Relaxed structures from a DFT study of these cases:
- MoOCl4 adsorbed on a full inhibitor layer of pyridine (bound by pyridine → C5H4N* + ½ H2; 4.6 per nm²) on bare Mo(110)
- the reaction MoOCl4 → MoOCl3* + Cl* at a full inhibitor layer of pyridine (bound by pyridine → C5H4N* + ½ H2; 4.6 per nm²) on bare Mo(110)
- the reaction MoOCl4 → MoOCl3* + Cl* at a full inhibitor layer of pyridine (bound by pyridine → C5H4N* + ½ H2; 4.6 per nm²), less one molecule per cell, on bare Mo(110)

They can include metastable forms and reference structures, such as a clean host or a free molecule. Learned potentials proposed many of the starting structures, and made any amorphous part.

A slab (C30Cl4H24Mo89N6O, net moment 1.8 μB), relaxed in r2SCAN+rVV10 with the first 44 atoms held:
154
Lattice="12.9631 0 0 -6.1003 11.8623 0 0 0 27.5" pbc="T T F"
Mo 6.482 0 6
Mo 9.15 0.539 6
Mo 11.819 1.078 6
Mo 1.525 1.618 6
Mo 4.194 2.157 6
Mo 6.863 2.696 6
Mo 9.532 3.235 6
Mo -0.762 3.774 6
Mo 1.906 4.314 6
Mo 4.575 4.853 6
Mo 7.244 5.392 6
Mo -3.05 5.931 6
Mo -0.381 6.47 6
Mo 2.288 7.01 6
Mo 4.957 7.549 6
Mo 7.625 8.088 6
Mo -2.669 8.627 6
Mo 0 9.166 6
Mo 2.669 9.706 6
Mo 5.338 10.245 6
Mo -4.957 10.784 6
Mo -2.288 11.323 6
Mo 0 0 8.223
Mo 2.669 0.539 8.223
Mo 5.338 1.078 8.223
Mo 8.007 1.618 8.223
Mo 10.676 2.157 8.223
Mo 0.381 2.696 8.223
Mo 3.05 3.235 8.223
Mo 5.719 3.774 8.223
Mo 8.388 4.314 8.223
Mo -1.906 4.853 8.223
Mo 0.763 5.392 8.223
Mo 3.431 5.931 8.223
Mo 6.1 6.47 8.223
Mo 8.769 7.01 8.223
Mo -1.525 7.549 8.223
Mo 1.144 8.088 8.223
Mo 3.813 8.627 8.223
Mo 6.482 9.166 8.223
Mo -3.813 9.706 8.223
Mo -1.144 10.245 8.223
Mo 1.525 10.784 8.223
Mo 4.194 11.323 8.223
Mo 11.804 1.092 10.442
Mo 1.541 1.605 10.448
Mo 4.167 2.178 10.435
Mo 6.879 2.678 10.445
Mo -0.741 3.779 10.442
Mo 4.578 4.843 10.45
Mo -3.059 5.949 10.44
Mo 2.29 7.02 10.432
Mo 4.983 7.523 10.431
Mo 7.604 8.098 10.437
Mo 2.67 9.671 10.441
Mo -4.947 10.784 10.447
Mo 0.34 11.86 10.437
Mo 9.135 0.516 10.482
Mo 9.542 3.251 10.48
Mo 1.897 4.331 10.466
Mo 7.241 5.372 10.461
Mo -0.375 6.486 10.522
Mo -2.635 8.643 10.485
Mo 0.009 9.178 10.542
Mo 5.34 10.251 10.461
Mo -2.283 11.337 10.46
Mo 3.82 8.644 12.534
Mo 2.621 0.544 12.619
Mo 5.335 1.056 12.556
Mo 8.025 1.665 12.615
Mo 10.712 2.155 12.606
Mo 0.406 2.714 12.575
Mo 3.098 3.216 12.618
Mo 5.728 3.776 12.625
Mo 8.374 4.295 12.617
Mo 0.779 5.416 12.647
Mo 3.392 5.893 12.584
Mo 6.071 6.474 12.61
Mo 8.718 7.01 12.562
Mo 6.525 9.164 12.628
Mo -3.795 9.735 12.599
Mo 4.252 11.355 12.64
Mo 6.834 11.841 12.609
Mo -1.921 4.836 12.702
Mo -1.626 7.509 12.72
Mo 1.607 10.845 12.683
Mo 1.199 8.051 12.813
Mo -1.13 10.252 12.797
C 6.911 0.32 14.214
C -1.077 3.188 14.229
C 4.042 4.407 14.247
C 2.907 10.106 14.245
N -0.249 4.349 14.298
N 5.152 5.302 14.268
N 9.561 5.296 14.283
C -2.922 6.633 14.345
C 7.59 10.253 14.252
N -4.655 11.478 14.3
N 2.615 8.734 14.382
N -0.496 11.674 14.372
Cl -0.454 8.577 14.626
C 7.411 1.175 15.242
H 8.446 1.508 15.18
H 3.802 11.802 15.243
H 8.797 3.627 15.263
C 3.654 10.729 15.285
H 10.973 1.641 15.416
C 9.06 4.67 15.399
H 6.559 6.333 15.413
C 4.908 0.081 15.52
C 1.631 0.238 15.517
H 2.119 1.204 15.461
C 11.543 2.563 15.466
H 2.613 3.4 15.509
C 3.493 4.038 15.514
C 0.093 4.853 15.542
C 5.683 5.695 15.482
H 0.669 5.772 15.529
H 2.754 7.012 15.54
C 3.05 8.054 15.487
H 6.698 8.716 15.473
C 7.218 9.67 15.499
C -3.099 7.289 15.591
H -2.119 11.397 15.636
H -2.787 8.32 15.683
C 6.645 1.516 16.333
C 4.079 10.022 16.387
C 5.377 0.932 16.485
C 3.767 8.658 16.488
C 8.906 5.323 16.59
C -1.036 3.068 16.675
C -0.272 4.258 16.709
C 4.015 4.475 16.699
C 5.156 5.314 16.676
C 9.308 6.666 16.687
C 7.502 10.267 16.696
C -4.829 11.531 16.7
O 1.043 10.279 16.928
H 7.039 2.176 17.097
H 4.609 10.524 17.187
H 4.784 1.094 17.376
H 8.492 4.792 17.437
H 4.04 8.078 17.359
H 1.484 0.186 17.626
H -1.305 2.562 17.595
H 3.565 4.188 17.641
H 0.019 4.722 17.641
H 5.614 5.664 17.592
H 9.211 7.214 17.617
H 7.239 9.786 17.63
Mo 0.227 9.405 18.105
Cl -2.104 9.632 18.069
Cl 0.9 7.174 18.226
Cl 0.703 10.183 20.225

A slab (C30Cl4H24Mo89N6O), relaxed in r2SCAN+rVV10 with the first 44 atoms held:
154
Lattice="12.9631 0 0 -6.1003 11.8623 0 0 0 27.5" pbc="T T F"
Mo 6.482 0 6
Mo 9.15 0.539 6
Mo 11.819 1.078 6
Mo 1.525 1.618 6
Mo 4.194 2.157 6
Mo 6.863 2.696 6
Mo 9.532 3.235 6
Mo -0.762 3.774 6
Mo 1.906 4.314 6
Mo 4.575 4.853 6
Mo 7.244 5.392 6
Mo -3.05 5.931 6
Mo -0.381 6.47 6
Mo 2.288 7.01 6
Mo 4.957 7.549 6
Mo 7.625 8.088 6
Mo -2.669 8.627 6
Mo 0 9.166 6
Mo 2.669 9.706 6
Mo 5.338 10.245 6
Mo -4.957 10.784 6
Mo -2.288 11.323 6
Mo 0 0 8.223
Mo 2.669 0.539 8.223
Mo 5.338 1.078 8.223
Mo 8.007 1.618 8.223
Mo 10.676 2.157 8.223
Mo 0.381 2.696 8.223
Mo 3.05 3.235 8.223
Mo 5.719 3.774 8.223
Mo 8.388 4.314 8.223
Mo -1.906 4.853 8.223
Mo 0.763 5.392 8.223
Mo 3.431 5.931 8.223
Mo 6.1 6.47 8.223
Mo 8.769 7.01 8.223
Mo -1.525 7.549 8.223
Mo 1.144 8.088 8.223
Mo 3.813 8.627 8.223
Mo 6.482 9.166 8.223
Mo -3.813 9.706 8.223
Mo -1.144 10.245 8.223
Mo 1.525 10.784 8.223
Mo 4.194 11.323 8.223
Mo 9.119 0.533 10.446
Mo 1.535 1.61 10.432
Mo 4.177 2.173 10.418
Mo 6.876 2.68 10.432
Mo -0.742 3.767 10.442
Mo 4.593 4.836 10.427
Mo -3.058 5.958 10.432
Mo 2.28 6.998 10.435
Mo 7.613 8.109 10.446
Mo -2.639 8.621 10.448
Mo 2.667 9.703 10.444
Mo 5.333 10.235 10.448
Mo 11.806 1.071 10.467
Mo 9.539 3.248 10.463
Mo 1.91 4.325 10.49
Mo 7.248 5.392 10.465
Mo -0.383 6.457 10.49
Mo 4.974 7.536 10.464
Mo 0 9.194 10.498
Mo -4.971 10.777 10.5
Mo -2.293 11.304 10.473
Mo 0.351 11.845 10.474
Mo 2.642 0.631 12.596
Mo 5.323 1.064 12.552
Mo 7.981 1.677 12.592
Mo 10.686 2.153 12.601
Mo 0.361 2.722 12.593
Mo 3.109 3.226 12.591
Mo 5.733 3.777 12.59
Mo 8.374 4.31 12.594
Mo -1.95 4.845 12.646
Mo 6.077 6.469 12.599
Mo 8.705 7.064 12.612
Mo -1.621 7.508 12.634
Mo 1.071 8.043 12.621
Mo 3.771 8.625 12.58
Mo -3.803 9.68 12.647
Mo 4.209 11.433 12.645
Mo 0.717 5.336 12.735
Mo 3.358 5.958 12.658
Mo -6.013 11.86 12.653
Mo 6.383 9.151 12.775
Mo 1.634 10.784 12.806
Mo -1.171 10.269 12.859
O 0.577 9.442 14.067
C 6.861 0.346 14.214
C -1.263 3.421 14.223
C 4.183 4.317 14.21
C -2.634 6.402 14.239
N 5.217 5.296 14.263
N 9.289 5.436 14.27
N -0.019 4.063 14.44
N -0.598 11.825 14.414
N 1.783 0.041 14.486
C 3.276 10.431 14.507
Cl 1.81 6.562 14.571
N 3.559 9.046 14.63
C -3.953 10.569 14.559
C 5.692 10.86 14.667
C 4.328 11.377 14.788
C 4.845 8.587 14.885
H 8.46 1.551 15.033
C 5.948 9.464 14.964
H 6.434 11.556 15.044
C 7.402 1.317 15.111
H 10.083 2.37 15.17
C 11.069 2.791 15.332
H 4.875 7.609 15.339
H 1.214 1.797 15.423
H 2.966 3.021 15.423
H 8.05 4.237 15.439
H 10.239 0.34 15.458
C 3.714 3.806 15.455
C 8.842 4.977 15.493
C 5.748 5.638 15.495
H 6.592 6.318 15.452
C -2.09 6.826 15.483
H -1.289 7.562 15.481
H 6.83 9.157 15.511
C 4.87 0.36 15.556
C 1.505 0.77 15.599
C 0.467 4.095 15.728
Mo 1.78 9.509 15.687
H -2.18 11.754 15.745
H 1.368 4.667 15.88
H -3.515 8.972 15.942
C -3.849 9.999 15.853
C 6.687 1.784 16.193
C 5.418 1.249 16.443
C -1.342 2.765 16.583
C 4.174 4.261 16.657
C 5.236 5.193 16.673
C 9.356 5.408 16.677
C -2.556 6.356 16.68
C -0.139 3.475 16.782
Cl -0.369 9.435 16.786
C 1.542 0.215 16.852
H 7.14 2.479 16.891
C -4.17 10.728 16.977
Cl 2.315 11.158 17.239
H 4.87 1.491 17.343
Cl 2.555 7.933 17.25
H 11.117 2.268 17.403
H 3.771 3.875 17.586
H 8.959 5.006 17.6
H 5.663 5.547 17.602
H -2.118 6.71 17.606
H 1.279 0.813 17.715
H 0.31 3.564 17.764
H -4.103 10.271 17.958

A slab (C30Cl4H24Mo89N6O), relaxed in r2SCAN+rVV10 with the first 44 atoms held:
154
Lattice="12.9631 0 0 -6.1003 11.8623 0 0 0 27.5" pbc="T T F"
Mo 6.482 0 6
Mo 9.15 0.539 6
Mo 11.819 1.078 6
Mo 1.525 1.618 6
Mo 4.194 2.157 6
Mo 6.863 2.696 6
Mo 9.532 3.235 6
Mo -0.762 3.774 6
Mo 1.906 4.314 6
Mo 4.575 4.853 6
Mo 7.244 5.392 6
Mo -3.05 5.931 6
Mo -0.381 6.47 6
Mo 2.288 7.01 6
Mo 4.957 7.549 6
Mo 7.625 8.088 6
Mo -2.669 8.627 6
Mo 0 9.166 6
Mo 2.669 9.706 6
Mo 5.338 10.245 6
Mo -4.957 10.784 6
Mo -2.288 11.323 6
Mo 0 0 8.223
Mo 2.669 0.539 8.223
Mo 5.338 1.078 8.223
Mo 8.007 1.618 8.223
Mo 10.676 2.157 8.223
Mo 0.381 2.696 8.223
Mo 3.05 3.235 8.223
Mo 5.719 3.774 8.223
Mo 8.388 4.314 8.223
Mo -1.906 4.853 8.223
Mo 0.763 5.392 8.223
Mo 3.431 5.931 8.223
Mo 6.1 6.47 8.223
Mo 8.769 7.01 8.223
Mo -1.525 7.549 8.223
Mo 1.144 8.088 8.223
Mo 3.813 8.627 8.223
Mo 6.482 9.166 8.223
Mo -3.813 9.706 8.223
Mo -1.144 10.245 8.223
Mo 1.525 10.784 8.223
Mo 4.194 11.323 8.223
Mo 9.122 0.527 10.435
Mo 11.81 1.075 10.448
Mo 1.534 1.623 10.395
Mo 4.179 2.164 10.438
Mo 6.878 2.677 10.431
Mo -0.743 3.778 10.434
Mo 4.593 4.832 10.431
Mo -3.062 5.97 10.424
Mo 7.609 8.099 10.443
Mo 5.328 10.223 10.424
Mo 9.545 3.251 10.459
Mo 1.911 4.323 10.499
Mo 7.251 5.388 10.465
Mo -0.386 6.463 10.492
Mo 2.278 6.994 10.453
Mo 4.974 7.53 10.466
Mo -2.649 8.655 10.505
Mo 0.009 9.197 10.506
Mo 2.664 9.69 10.452
Mo -4.969 10.788 10.47
Mo -2.283 11.32 10.496
Mo 0.364 11.839 10.488
Mo 0.03 0.02 12.536
Mo 2.664 0.585 12.606
Mo 5.356 1.043 12.601
Mo 7.997 1.683 12.582
Mo 10.687 2.147 12.588
Mo 0.369 2.7 12.586
Mo 3.116 3.199 12.6
Mo 5.741 3.772 12.583
Mo 8.382 4.317 12.589
Mo -1.939 4.833 12.643
Mo 6.078 6.46 12.607
Mo 8.723 7.028 12.623
Mo 1.038 8.079 12.649
Mo 3.784 8.621 12.583
Mo -3.829 9.647 12.623
Mo 4.193 11.428 12.611
Mo 0.742 5.334 12.731
Mo 3.374 5.946 12.672
Mo -1.608 7.511 12.656
Mo 6.42 9.175 12.73
Mo 1.629 10.772 12.824
Mo -1.248 10.341 13.072
C 6.945 0.369 14.224
C -1.235 3.464 14.211
C 4.224 4.267 14.218
O 0.646 9.442 14.161
N 5.21 5.293 14.278
N 9.305 5.484 14.262
C -2.516 6.339 14.261
N 0.063 4.001 14.399
C 3.374 10.437 14.516
N -3.616 11.594 14.543
N 5.607 0.029 14.557
Cl 1.819 6.541 14.604
N 3.708 9.062 14.629
C -2.935 10.382 14.566
C 5.781 10.942 14.552
C 4.405 11.423 14.747
H 6.54 11.684 14.832
H 8.661 1.512 14.853
C 5.019 8.651 14.871
C 6.091 9.572 14.917
C 7.605 1.333 15.044
H 10.085 2.5 15.212
C 11.121 2.796 15.313
H 10.324 0.374 15.433
H 3.135 2.839 15.406
H 7.962 4.351 15.384
H 5.084 7.692 15.357
H 7 9.316 15.447
H 1.363 1.164 15.536
C 3.819 3.682 15.453
C 8.836 4.99 15.464
C 5.743 5.626 15.511
H 6.565 6.332 15.477
C -1.874 6.558 15.517
H -0.975 7.168 15.537
C 1.84 0.196 15.641
C 0.644 3.88 15.637
Mo 1.938 9.447 15.706
C -3.069 9.597 15.728
C 5.143 0.417 15.782
H 1.579 4.401 15.768
H -2.596 8.631 15.757
H -1.868 11.818 16.12
C 7.031 1.831 16.193
C -1.195 2.604 16.506
C 5.801 1.302 16.595
C 0.078 3.188 16.671
C 4.272 4.13 16.661
C 5.275 5.124 16.685
C 9.434 5.253 16.656
C -2.36 6.052 16.689
H 7.577 2.517 16.831
C -3.744 10.059 16.846
C -4.332 11.326 16.807
Cl -0.126 9.225 16.928
Cl 2.846 7.887 17.225
Cl 2.443 11.112 17.245
H 11.282 2.078 17.32
H 5.379 1.533 17.563
H 0.602 3.143 17.617
H 3.917 3.687 17.584
H 9.016 4.829 17.561
H 5.702 5.473 17.616
H -1.845 6.254 17.621
H -3.797 9.45 17.741
H -4.859 11.735 17.66

A slab (C30H24Mo88N6), relaxed in r2SCAN+rVV10 with the first 44 atoms held:
148
Lattice="12.9631 0 0 -6.1003 11.8623 0 0 0 25" pbc="T T F"
Mo 6.482 0 6
Mo 9.15 0.539 6
Mo 11.819 1.078 6
Mo 1.525 1.618 6
Mo 4.194 2.157 6
Mo 6.863 2.696 6
Mo 9.532 3.235 6
Mo -0.762 3.774 6
Mo 1.906 4.314 6
Mo 4.575 4.853 6
Mo 7.244 5.392 6
Mo -3.05 5.931 6
Mo -0.381 6.47 6
Mo 2.288 7.01 6
Mo 4.957 7.549 6
Mo 7.625 8.088 6
Mo -2.669 8.627 6
Mo 0 9.166 6
Mo 2.669 9.706 6
Mo 5.338 10.245 6
Mo -4.957 10.784 6
Mo -2.288 11.323 6
Mo 0 0 8.223
Mo 2.669 0.539 8.223
Mo 5.338 1.078 8.223
Mo 8.007 1.618 8.223
Mo 10.676 2.157 8.223
Mo 0.381 2.696 8.223
Mo 3.05 3.235 8.223
Mo 5.719 3.774 8.223
Mo 8.388 4.314 8.223
Mo -1.906 4.853 8.223
Mo 0.763 5.392 8.223
Mo 3.431 5.931 8.223
Mo 6.1 6.47 8.223
Mo 8.769 7.01 8.223
Mo -1.525 7.549 8.223
Mo 1.144 8.088 8.223
Mo 3.813 8.627 8.223
Mo 6.482 9.166 8.223
Mo -3.813 9.706 8.223
Mo -1.144 10.245 8.223
Mo 1.525 10.784 8.223
Mo 4.194 11.323 8.223
Mo 9.114 0.533 10.447
Mo 1.538 1.613 10.404
Mo 4.181 2.167 10.434
Mo 6.877 2.682 10.438
Mo -0.747 3.764 10.432
Mo 4.581 4.843 10.443
Mo -3.058 5.955 10.449
Mo 2.284 7.023 10.444
Mo 7.619 8.089 10.442
Mo 5.333 10.215 10.422
Mo 11.823 1.068 10.456
Mo 9.552 3.246 10.464
Mo 1.904 4.313 10.457
Mo 7.249 5.383 10.473
Mo -0.384 6.467 10.48
Mo 4.978 7.532 10.457
Mo -2.649 8.645 10.51
Mo 0.013 9.189 10.509
Mo 2.667 9.708 10.459
Mo -4.97 10.776 10.474
Mo -2.286 11.315 10.503
Mo 0.353 11.85 10.467
Mo 12.944 0.007 12.565
Mo 2.674 0.583 12.597
Mo 5.367 1.047 12.609
Mo 8.025 1.664 12.583
Mo 10.711 2.193 12.609
Mo 0.399 2.682 12.571
Mo 3.11 3.191 12.607
Mo 5.735 3.757 12.601
Mo 8.394 4.311 12.6
Mo 0.78 5.386 12.634
Mo 3.366 5.877 12.602
Mo 6.081 6.449 12.608
Mo 8.747 7.018 12.638
Mo 1.053 8.036 12.627
Mo 3.738 8.577 12.631
Mo -3.886 9.646 12.624
Mo 4.252 11.397 12.611
Mo -1.894 4.846 12.656
Mo -1.54 7.538 12.669
Mo 6.384 9.147 12.724
Mo 1.625 10.733 12.8
Mo -1.207 10.288 12.935
C 7.005 0.379 14.201
C -1.123 3.278 14.236
C 4.115 4.323 14.225
N -0.005 4.168 14.284
N 5.185 5.269 14.274
N 9.301 5.486 14.27
C -2.491 6.317 14.281
C 3.142 10.215 14.309
C -2.848 10.282 14.478
N -3.616 11.453 14.457
N -0.369 11.714 14.524
N 3.516 8.88 14.625
C 5.492 10.955 14.729
C 4.069 11.25 14.745
H 8.579 1.746 14.84
C 4.866 8.596 14.838
C 5.897 9.574 14.921
C 7.601 1.324 15.098
H 6.156 11.723 15.128
H 9.789 0.261 15.253
H 7.957 4.314 15.348
H 5.035 7.616 15.254
H 2.929 2.976 15.42
C 8.838 4.94 15.45
H 1.27 0.946 15.459
H 10.621 1.983 15.459
C 11.474 2.652 15.467
C 3.716 3.725 15.461
C 0.613 4.41 15.494
H 1.412 5.143 15.454
C 5.754 5.557 15.503
H 6.581 6.258 15.468
H 6.799 9.343 15.479
C 1.795 0.001 15.563
C -1.856 6.479 15.553
H -0.926 7.041 15.567
H -2.392 8.568 15.678
C -2.938 9.495 15.65
C 5.228 0.16 15.767
H -1.774 11.515 16.056
C 7.025 1.666 16.294
C 5.828 1.019 16.647
C -0.807 2.853 16.636
C 0.264 3.778 16.648
C 9.446 5.14 16.649
C 4.285 4.053 16.658
C 5.336 5.002 16.672
C -2.345 5.933 16.705
C -4.329 11.13 16.721
C -3.647 9.901 16.762
H 7.495 2.385 16.956
H -1.104 2.335 17.541
H 9.035 4.674 17.536
H 5.36 1.183 17.608
H 3.958 3.578 17.575
H 0.807 4.005 17.557
H 5.83 5.287 17.593
H -1.821 6.072 17.643
H -4.884 11.501 17.574
H -3.667 9.285 17.654

A slab (C30Cl4H24Mo89N6O, net moment 1.8 μB), relaxed in r2SCAN+rVV10 with the first 44 atoms held:
154
Lattice="12.9631 0 0 -6.1003 11.8623 0 0 0 27.5" pbc="T T F"
Mo 6.482 0 6
Mo 9.15 0.539 6
Mo 11.819 1.078 6
Mo 1.525 1.618 6
Mo 4.194 2.157 6
Mo 6.863 2.696 6
Mo 9.532 3.235 6
Mo -0.762 3.774 6
Mo 1.906 4.314 6
Mo 4.575 4.853 6
Mo 7.244 5.392 6
Mo -3.05 5.931 6
Mo -0.381 6.47 6
Mo 2.288 7.01 6
Mo 4.957 7.549 6
Mo 7.625 8.088 6
Mo -2.669 8.627 6
Mo 0 9.166 6
Mo 2.669 9.706 6
Mo 5.338 10.245 6
Mo -4.957 10.784 6
Mo -2.288 11.323 6
Mo 0 0 8.223
Mo 2.669 0.539 8.223
Mo 5.338 1.078 8.223
Mo 8.007 1.618 8.223
Mo 10.676 2.157 8.223
Mo 0.381 2.696 8.223
Mo 3.05 3.235 8.223
Mo 5.719 3.774 8.223
Mo 8.388 4.314 8.223
Mo -1.906 4.853 8.223
Mo 0.763 5.392 8.223
Mo 3.431 5.931 8.223
Mo 6.1 6.47 8.223
Mo 8.769 7.01 8.223
Mo -1.525 7.549 8.223
Mo 1.144 8.088 8.223
Mo 3.813 8.627 8.223
Mo 6.482 9.166 8.223
Mo -3.813 9.706 8.223
Mo -1.144 10.245 8.223
Mo 1.525 10.784 8.223
Mo 4.194 11.323 8.223
Mo 9.12 0.528 10.433
Mo 11.812 1.077 10.449
Mo 1.535 1.623 10.396
Mo 4.176 2.165 10.437
Mo 6.876 2.676 10.429
Mo -0.741 3.779 10.436
Mo 4.592 4.833 10.434
Mo -3.064 5.97 10.424
Mo 7.61 8.097 10.445
Mo 2.663 9.688 10.449
Mo 5.332 10.223 10.418
Mo 9.545 3.251 10.459
Mo 1.91 4.324 10.504
Mo 7.248 5.387 10.464
Mo -0.386 6.461 10.495
Mo 2.281 6.992 10.452
Mo 4.971 7.532 10.47
Mo -2.648 8.654 10.506
Mo 0.01 9.194 10.507
Mo -4.968 10.788 10.47
Mo -2.284 11.318 10.495
Mo 0.364 11.838 10.482
Mo 0.026 0.022 12.538
Mo 2.663 0.579 12.607
Mo 5.355 1.041 12.593
Mo 8.002 1.678 12.579
Mo 10.686 2.148 12.586
Mo 0.369 2.702 12.587
Mo 3.113 3.201 12.604
Mo 5.741 3.773 12.582
Mo 8.378 4.313 12.59
Mo -1.938 4.827 12.641
Mo 6.072 6.463 12.615
Mo 8.72 7.023 12.622
Mo 3.783 8.626 12.593
Mo -3.825 9.651 12.625
Mo 4.198 11.41 12.6
Mo 0.739 5.346 12.746
Mo 3.361 5.946 12.679
Mo -1.616 7.504 12.657
Mo 1.044 8.07 12.651
Mo 6.426 9.173 12.725
Mo 1.623 10.767 12.808
Mo -1.231 10.344 13.057
O 0.612 9.468 14.104
C 6.948 0.366 14.212
C -1.227 3.465 14.207
C 4.22 4.264 14.22
N 5.217 5.278 14.283
N 9.296 5.457 14.262
C -2.534 6.321 14.256
N 0.068 4.002 14.407
C 3.37 10.348 14.437
N -3.616 11.556 14.535
N 5.62 0.02 14.556
N 3.733 8.985 14.644
C -2.911 10.357 14.565
C 5.758 10.933 14.558
Cl 1.815 6.559 14.653
C 4.364 11.366 14.726
H 8.68 1.475 14.855
C 5.06 8.621 14.874
C 6.102 9.571 14.917
H 6.491 11.696 14.852
C 7.627 1.295 15.055
H 10.103 2.45 15.177
C 11.135 2.758 15.288
H 10.24 0.297 15.424
H 3.123 2.834 15.398
H 7.979 4.301 15.39
H 5.156 7.668 15.368
H 7.02 9.336 15.441
H 1.338 1.11 15.523
C 3.821 3.666 15.45
C 8.845 4.949 15.466
C 5.766 5.587 15.515
H 6.593 6.287 15.483
C -1.881 6.536 15.505
H -0.981 7.146 15.52
C 1.832 0.151 15.633
C 0.644 3.867 15.646
C -3.014 9.586 15.739
C 5.159 0.397 15.783
H 1.57 4.398 15.792
H -2.512 8.635 15.777
Mo 1.974 9.276 15.774
H -1.867 11.817 16.106
C 7.071 1.766 16.223
C -1.182 2.546 16.479
C 5.834 1.25 16.617
C 0.08 3.148 16.663
C 4.293 4.089 16.66
C 5.308 5.071 16.686
C 9.453 5.21 16.654
C -2.347 6.017 16.679
C -4.316 11.292 16.805
H 7.632 2.424 16.876
C -3.69 10.042 16.857
Cl -0.068 8.986 16.977
H 11.301 1.99 17.277
Cl 3.056 7.829 17.331
Cl 2.496 10.995 17.28
H 5.417 1.468 17.59
H 0.599 3.093 17.612
H 3.942 3.64 17.58
H 9.051 4.774 17.56
H 5.746 5.405 17.617
H -1.82 6.215 17.605
H -4.85 11.696 17.657
H -3.72 9.444 17.76
